Relaxed structures from a DFT study of Ti(HCl)CpNCl adsorbed on N/Ti-terminated TiN(100)

They can include metastable forms and reference structures, such as a clean host or a free molecule. Learned potentials proposed many of the starting structures, and made any amorphous part.

A slab (C5Cl2H6N49Ti49, net moment 0.5 μB), relaxed in rev-vdW-DF2 with the first 48 atoms held:
111
Lattice="10.7848 0 0 -4.148 9.9552 0 0 0 25" pbc="T T F"
N 0.01 0 6
Ti 2.084 0.415 6
N 4.158 0.83 6
Ti 6.232 1.244 6
N 8.306 1.659 6
Ti -0.405 2.074 6
N 1.669 2.489 6
Ti 3.743 2.904 6
N 5.817 3.318 6
Ti 7.891 3.733 6
N -0.82 4.148 6
Ti 1.254 4.563 6
N 3.328 4.978 6
Ti 5.402 5.392 6
N 7.476 5.807 6
Ti -1.234 6.222 6
N 0.84 6.637 6
Ti 2.914 7.052 6
N 4.988 7.466 6
Ti 7.062 7.881 6
N -1.649 8.296 6
Ti 0.425 8.711 6
N 2.499 9.126 6
Ti 4.573 9.54 6
Ti 0.01 0 8.115
N 2.084 0.415 8.115
Ti 4.158 0.83 8.115
N 6.232 1.244 8.115
Ti 8.306 1.659 8.115
N -0.405 2.074 8.115
Ti 1.669 2.489 8.115
N 3.743 2.904 8.115
Ti 5.817 3.318 8.115
N 7.891 3.733 8.115
Ti -0.82 4.148 8.115
N 1.254 4.563 8.115
Ti 3.328 4.978 8.115
N 5.402 5.392 8.115
Ti 7.476 5.807 8.115
N -1.234 6.222 8.115
Ti 0.84 6.637 8.115
N 2.914 7.052 8.115
Ti 4.988 7.466 8.115
N 7.062 7.881 8.115
Ti -1.649 8.296 8.115
N 0.425 8.711 8.115
Ti 2.499 9.126 8.115
N 4.573 9.54 8.115
N 0.01 0.006 10.244
Ti 2.087 0.424 10.222
N 4.157 0.828 10.241
Ti 6.225 1.242 10.222
N 8.305 1.658 10.244
Ti -0.408 2.115 10.217
N 1.665 2.495 10.241
Ti 3.733 2.901 10.22
N 5.822 3.32 10.245
Ti 7.93 3.746 10.216
Ti 1.212 4.565 10.232
N 3.319 4.977 10.246
Ti 5.407 5.397 10.22
N 7.483 5.806 10.245
Ti -1.216 6.184 10.229
Ti 2.905 7.051 10.225
N 4.987 7.465 10.24
Ti 7.065 7.872 10.217
N -1.647 8.288 10.249
Ti 0.428 8.703 10.228
N 2.499 9.126 10.243
Ti 4.573 9.533 10.222
N -0.82 4.149 10.26
N 0.84 6.637 10.254
Ti 4.159 0.829 12.234
Ti 8.304 1.659 12.235
Ti 1.667 2.489 12.234
Ti 5.81 3.316 12.23
Ti 3.337 4.985 12.231
Ti 7.48 5.805 12.238
Ti 4.992 7.466 12.233
Ti -1.651 8.307 12.234
Ti 2.503 9.127 12.236
Ti -4.138 9.944 12.227
N -0.403 2.056 12.346
N 7.87 3.728 12.336
Ti 0.839 6.644 12.312
N 2.081 0.415 12.388
N 6.233 1.248 12.385
N 3.744 2.907 12.384
N 1.27 4.559 12.37
N 5.404 5.39 12.385
N -1.242 6.232 12.358
N 2.929 7.055 12.352
N 7.065 7.882 12.383
N 0.423 8.722 12.366
N 4.576 9.542 12.386
Ti -0.835 4.13 12.666
N -0.926 4.038 14.513
H 2.763 2.856 14.812
Cl 1.103 6.765 14.975
H 0.488 1.565 15.541
C 2.16 3.05 15.701
Ti 0.293 4.539 15.653
C 0.985 2.354 16.099
H -0.461 6.941 16.314
C 2.466 4.012 16.706
H 3.295 4.716 16.681
Cl -1.205 6.171 17.124
C 0.545 2.915 17.328
C 1.478 3.926 17.708
H -0.334 2.607 17.891
H 1.41 4.554 18.594

A slab (C5Cl2H6N49Ti49), relaxed in rev-vdW-DF2 with the first 48 atoms held:
111
Lattice="10.7848 0 0 -4.148 9.9552 0 0 0 25" pbc="T T F"
N 0.01 0 6
Ti 2.084 0.415 6
N 4.158 0.83 6
Ti 6.232 1.244 6
N 8.306 1.659 6
Ti -0.405 2.074 6
N 1.669 2.489 6
Ti 3.743 2.904 6
N 5.817 3.318 6
Ti 7.891 3.733 6
N -0.82 4.148 6
Ti 1.254 4.563 6
N 3.328 4.978 6
Ti 5.402 5.392 6
N 7.476 5.807 6
Ti -1.234 6.222 6
N 0.84 6.637 6
Ti 2.914 7.052 6
N 4.988 7.466 6
Ti 7.062 7.881 6
N -1.649 8.296 6
Ti 0.425 8.711 6
N 2.499 9.126 6
Ti 4.573 9.54 6
Ti 0.01 0 8.115
N 2.084 0.415 8.115
Ti 4.158 0.83 8.115
N 6.232 1.244 8.115
Ti 8.306 1.659 8.115
N -0.405 2.074 8.115
Ti 1.669 2.489 8.115
N 3.743 2.904 8.115
Ti 5.817 3.318 8.115
N 7.891 3.733 8.115
Ti -0.82 4.148 8.115
N 1.254 4.563 8.115
Ti 3.328 4.978 8.115
N 5.402 5.392 8.115
Ti 7.476 5.807 8.115
N -1.234 6.222 8.115
Ti 0.84 6.637 8.115
N 2.914 7.052 8.115
Ti 4.988 7.466 8.115
N 7.062 7.881 8.115
Ti -1.649 8.296 8.115
N 0.425 8.711 8.115
Ti 2.499 9.126 8.115
N 4.573 9.54 8.115
N 0.017 -0.001 10.238
Ti 2.125 0.427 10.198
Ti 6.194 1.236 10.236
N 8.299 1.657 10.244
Ti -0.404 2.086 10.218
N 1.675 2.487 10.236
Ti 3.763 2.867 10.221
Ti 7.886 3.735 10.228
N -0.821 4.146 10.237
Ti 1.25 4.555 10.221
N 3.329 4.977 10.246
Ti 5.413 5.381 10.227
N 7.476 5.805 10.24
Ti -1.237 6.211 10.226
N 0.842 6.647 10.243
Ti 2.915 7.075 10.217
N 4.985 7.465 10.238
Ti 7.056 7.87 10.221
N -1.645 8.297 10.238
Ti 0.437 8.754 10.215
N 2.496 9.129 10.249
Ti 4.548 9.538 10.219
N 4.158 0.829 10.262
N 5.819 3.315 10.257
Ti 8.342 1.569 12.223
Ti 1.684 2.477 12.228
Ti -0.724 4.169 12.226
Ti 3.312 5.002 12.231
Ti 7.463 5.899 12.229
Ti 0.846 6.646 12.229
Ti 4.975 7.477 12.231
Ti -1.639 8.301 12.225
Ti -4.124 9.942 12.218
N 2.06 0.406 12.316
N 6.241 1.25 12.331
Ti 5.71 3.291 12.305
N 0.42 8.696 12.348
Ti 2.491 9.12 12.318
N -0.402 2.07 12.382
N 3.728 2.909 12.358
N 1.268 4.568 12.392
N 5.404 5.397 12.371
N -1.229 6.224 12.389
N 2.915 7.046 12.367
N 7.064 7.889 12.39
N 4.591 9.539 12.352
N 7.928 3.741 12.509
Ti 4.118 0.793 12.624
H 7.805 3.688 13.539
N 4.006 0.771 14.484
Cl 2.716 9.346 14.946
Cl 5.986 3.228 14.968
Ti 5.264 1.022 15.64
H -1.005 9.437 17.08
H 2.981 2.167 17.208
C 3.942 0.154 17.377
C 3.858 1.57 17.443
H 1.519 8.728 17.718
C 1.123 9.739 17.713
C 5.131 2.066 17.837
C 6 0.964 18.011
H 5.397 3.113 17.95
H 7.056 1.014 18.268

A slab (C5Cl2H6N49Ti49), relaxed in rev-vdW-DF2 with the first 48 atoms held:
111
Lattice="10.7848 0 0 -4.148 9.9552 0 0 0 25" pbc="T T F"
N 0.01 0 6
Ti 2.084 0.415 6
N 4.158 0.83 6
Ti 6.232 1.244 6
N 8.306 1.659 6
Ti -0.405 2.074 6
N 1.669 2.489 6
Ti 3.743 2.904 6
N 5.817 3.318 6
Ti 7.891 3.733 6
N -0.82 4.148 6
Ti 1.254 4.563 6
N 3.328 4.978 6
Ti 5.402 5.392 6
N 7.476 5.807 6
Ti -1.234 6.222 6
N 0.84 6.637 6
Ti 2.914 7.052 6
N 4.988 7.466 6
Ti 7.062 7.881 6
N -1.649 8.296 6
Ti 0.425 8.711 6
N 2.499 9.126 6
Ti 4.573 9.54 6
Ti 0.01 0 8.115
N 2.084 0.415 8.115
Ti 4.158 0.83 8.115
N 6.232 1.244 8.115
Ti 8.306 1.659 8.115
N -0.405 2.074 8.115
Ti 1.669 2.489 8.115
N 3.743 2.904 8.115
Ti 5.817 3.318 8.115
N 7.891 3.733 8.115
Ti -0.82 4.148 8.115
N 1.254 4.563 8.115
Ti 3.328 4.978 8.115
N 5.402 5.392 8.115
Ti 7.476 5.807 8.115
N -1.234 6.222 8.115
Ti 0.84 6.637 8.115
N 2.914 7.052 8.115
Ti 4.988 7.466 8.115
N 7.062 7.881 8.115
Ti -1.649 8.296 8.115
N 0.425 8.711 8.115
Ti 2.499 9.126 8.115
N 4.573 9.54 8.115
N 0.008 0 10.233
Ti 2.082 0.408 10.205
N 4.157 0.836 10.236
Ti 6.246 1.243 10.226
N 8.305 1.656 10.242
Ti -0.423 2.069 10.216
N 1.667 2.489 10.239
Ti 3.744 2.945 10.207
N 5.817 3.322 10.244
Ti 7.883 3.72 10.219
N -0.816 4.147 10.242
Ti 1.287 4.586 10.225
Ti 5.36 5.401 10.229
N 7.47 5.802 10.244
Ti -1.219 6.227 10.22
Ti 7.044 7.877 10.222
N -1.653 8.294 10.23
Ti 0.434 8.69 10.214
N 2.5 9.115 10.247
Ti 4.57 9.534 10.226
N 3.329 4.982 10.28
N 0.849 6.635 10.252
Ti 2.924 7.027 10.329
N 4.986 7.467 10.254
Ti 0.022 0.015 12.22
Ti 4.139 0.829 12.212
Ti 1.658 2.479 12.225
Ti 5.834 3.306 12.235
Ti -0.831 4.127 12.226
Ti 7.491 5.799 12.226
Ti -1.663 8.311 12.214
Ti 2.475 9.192 12.241
Ti 8.318 1.658 12.278
N 3.746 2.87 12.346
N 1.228 4.536 12.342
N 5.44 5.382 12.332
Ti 0.779 6.628 12.284
Ti 5.046 7.5 12.334
N 7.086 7.886 12.341
N 0.408 8.724 12.34
N 4.575 9.551 12.329
N 2.083 0.416 12.376
N 6.219 1.244 12.381
N -0.397 2.075 12.363
N 7.893 3.735 12.383
N -1.241 6.218 12.38
N 2.904 7.074 12.512
Ti 3.345 4.896 12.594
N 3.344 5.112 14.433
H -0.154 7.038 14.478
Ti 2.99 6.826 14.561
Cl 5.177 7.79 14.924
H 1.135 9.419 14.85
H 4.649 9.904 14.998
Cl 8.461 1.237 15.104
C 0.72 7.214 15.111
C 1.347 8.483 15.363
H 0.959 5.231 16.127
C 1.228 6.282 16.059
C 2.256 8.305 16.423
C 2.193 6.947 16.848
H 2.912 9.069 16.832
H 2.805 6.492 17.623

A slab (C5Cl2H6N49Ti49, net moment 0.5 μB), relaxed in rev-vdW-DF2 with the first 48 atoms held:
111
Lattice="10.7848 0 0 -4.148 9.9552 0 0 0 25" pbc="T T F"
N 0.01 0 6
Ti 2.084 0.415 6
N 4.158 0.83 6
Ti 6.232 1.244 6
N 8.306 1.659 6
Ti -0.405 2.074 6
N 1.669 2.489 6
Ti 3.743 2.904 6
N 5.817 3.318 6
Ti 7.891 3.733 6
N -0.82 4.148 6
Ti 1.254 4.563 6
N 3.328 4.978 6
Ti 5.402 5.392 6
N 7.476 5.807 6
Ti -1.234 6.222 6
N 0.84 6.637 6
Ti 2.914 7.052 6
N 4.988 7.466 6
Ti 7.062 7.881 6
N -1.649 8.296 6
Ti 0.425 8.711 6
N 2.499 9.126 6
Ti 4.573 9.54 6
Ti 0.01 0 8.115
N 2.084 0.415 8.115
Ti 4.158 0.83 8.115
N 6.232 1.244 8.115
Ti 8.306 1.659 8.115
N -0.405 2.074 8.115
Ti 1.669 2.489 8.115
N 3.743 2.904 8.115
Ti 5.817 3.318 8.115
N 7.891 3.733 8.115
Ti -0.82 4.148 8.115
N 1.254 4.563 8.115
Ti 3.328 4.978 8.115
N 5.402 5.392 8.115
Ti 7.476 5.807 8.115
N -1.234 6.222 8.115
Ti 0.84 6.637 8.115
N 2.914 7.052 8.115
Ti 4.988 7.466 8.115
N 7.062 7.881 8.115
Ti -1.649 8.296 8.115
N 0.425 8.711 8.115
Ti 2.499 9.126 8.115
N 4.573 9.54 8.115
N 0.001 -0.001 10.245
Ti 2.089 0.419 10.22
N 4.164 0.828 10.245
Ti 6.25 1.207 10.229
Ti -0.414 2.074 10.226
N 1.668 2.487 10.24
Ti 3.746 2.893 10.217
N 5.819 3.31 10.249
Ti 7.894 3.725 10.227
N -0.82 4.149 10.243
Ti 1.254 4.556 10.222
N 3.328 4.983 10.243
Ti 5.405 5.401 10.222
N 7.475 5.806 10.241
Ti -1.242 6.22 10.223
N 0.839 6.636 10.244
Ti 2.911 7.093 10.217
N 4.984 7.472 10.24
Ti 7.052 7.88 10.22
N -1.643 8.298 10.245
Ti 0.464 8.723 10.216
Ti 4.53 9.543 10.232
N 8.306 1.66 10.254
N 2.499 9.127 10.261
Ti 0.018 0.007 12.23
Ti 4.162 0.827 12.238
Ti 1.673 2.488 12.233
Ti 5.815 3.33 12.234
Ti -0.816 4.15 12.237
Ti 3.326 4.966 12.227
Ti 7.477 5.808 12.235
Ti 0.838 6.637 12.235
Ti 4.986 7.466 12.232
Ti -1.657 8.293 12.229
Ti 8.304 1.668 12.311
N 2.916 7.032 12.342
N 0.405 8.705 12.339
N 2.085 0.412 12.385
N 6.224 1.254 12.359
N -0.39 2.077 12.354
N 3.746 2.904 12.383
N 7.889 3.745 12.364
N 1.257 4.565 12.385
N 5.399 5.392 12.389
N -1.233 6.226 12.385
N 7.061 7.885 12.385
N 4.589 9.536 12.37
Ti 2.487 9.107 12.661
N 2.428 9.005 14.512
Cl 8.54 1.819 14.98
H 4.518 6.707 15.038
H 6.515 8.539 15.045
Ti 3.642 9.525 15.646
C 4.711 7.449 15.812
C 5.753 8.421 15.815
H 6.989 1.934 16.32
C 3.955 7.616 17.002
C 5.656 9.164 17.025
Cl 6.264 1.15 17.137
H 10.441 0.042 17.313
H 3.078 7.039 17.286
C 4.547 8.672 17.75
H 4.188 9.054 18.703

A slab (C5Cl2H6N49Ti49), relaxed in rev-vdW-DF2 with the first 48 atoms held:
111
Lattice="10.7848 0 0 -4.148 9.9552 0 0 0 25" pbc="T T F"
N 0.01 0 6
Ti 2.084 0.415 6
N 4.158 0.83 6
Ti 6.232 1.244 6
N 8.306 1.659 6
Ti -0.405 2.074 6
N 1.669 2.489 6
Ti 3.743 2.904 6
N 5.817 3.318 6
Ti 7.891 3.733 6
N -0.82 4.148 6
Ti 1.254 4.563 6
N 3.328 4.978 6
Ti 5.402 5.392 6
N 7.476 5.807 6
Ti -1.234 6.222 6
N 0.84 6.637 6
Ti 2.914 7.052 6
N 4.988 7.466 6
Ti 7.062 7.881 6
N -1.649 8.296 6
Ti 0.425 8.711 6
N 2.499 9.126 6
Ti 4.573 9.54 6
Ti 0.01 0 8.115
N 2.084 0.415 8.115
Ti 4.158 0.83 8.115
N 6.232 1.244 8.115
Ti 8.306 1.659 8.115
N -0.405 2.074 8.115
Ti 1.669 2.489 8.115
N 3.743 2.904 8.115
Ti 5.817 3.318 8.115
N 7.891 3.733 8.115
Ti -0.82 4.148 8.115
N 1.254 4.563 8.115
Ti 3.328 4.978 8.115
N 5.402 5.392 8.115
Ti 7.476 5.807 8.115
N -1.234 6.222 8.115
Ti 0.84 6.637 8.115
N 2.914 7.052 8.115
Ti 4.988 7.466 8.115
N 7.062 7.881 8.115
Ti -1.649 8.296 8.115
N 0.425 8.711 8.115
Ti 2.499 9.126 8.115
N 4.573 9.54 8.115
Ti 2.053 0.4 10.242
N 4.158 0.83 10.244
Ti 6.266 1.26 10.207
Ti 3.734 2.905 10.223
N 5.818 3.319 10.238
Ti 7.909 3.694 10.218
Ti 1.251 4.561 10.216
N 3.329 4.978 10.229
Ti 5.402 5.382 10.207
N 7.476 5.807 10.242
Ti -1.232 6.233 10.223
N 0.84 6.64 10.23
Ti 2.912 7.047 10.21
N 4.99 7.474 10.241
Ti 7.077 7.915 10.233
N -1.651 8.299 10.242
Ti 0.402 8.706 10.213
N 2.499 9.127 10.239
Ti 4.591 9.588 10.224
N 0.009 0.002 10.253
N 8.309 1.662 10.277
Ti -0.426 2.051 10.331
N 1.658 2.481 10.254
N -0.821 4.143 10.255
Ti 4.158 0.817 12.227
Ti 5.796 3.333 12.228
Ti 3.334 4.995 12.218
Ti 7.46 5.817 12.223
Ti 0.862 6.649 12.214
Ti 4.973 7.448 12.223
Ti 2.496 9.115 12.223
N 6.196 1.239 12.343
Ti 1.735 2.507 12.257
N 7.865 3.767 12.324
Ti -0.822 4.211 12.27
N 1.268 4.579 12.341
N 7.063 7.849 12.343
Ti -1.618 8.284 12.29
N 4.549 9.514 12.323
Ti 6.653 9.894 12.338
N 2.097 0.417 12.376
N 3.746 2.909 12.395
N 5.403 5.398 12.375
N -1.226 6.214 12.368
N 2.917 7.056 12.377
N 0.443 8.715 12.351
N -0.39 2.082 12.508
Ti 8.211 1.666 12.582
N 8.403 1.756 14.427
Ti -0.646 1.965 14.553
H -0.184 5.07 14.609
H 2.123 3.611 14.719
Cl 6.475 9.584 14.92
Cl -1.364 8.282 15.014
H -2.577 8.905 15.112
C -0.015 4.166 15.196
C 1.211 3.423 15.285
C -0.9 3.663 16.189
C 1.053 2.453 16.295
H 8.873 4.012 16.373
H 1.79 1.706 16.581
C -0.252 2.591 16.846
H -0.687 1.962 17.62
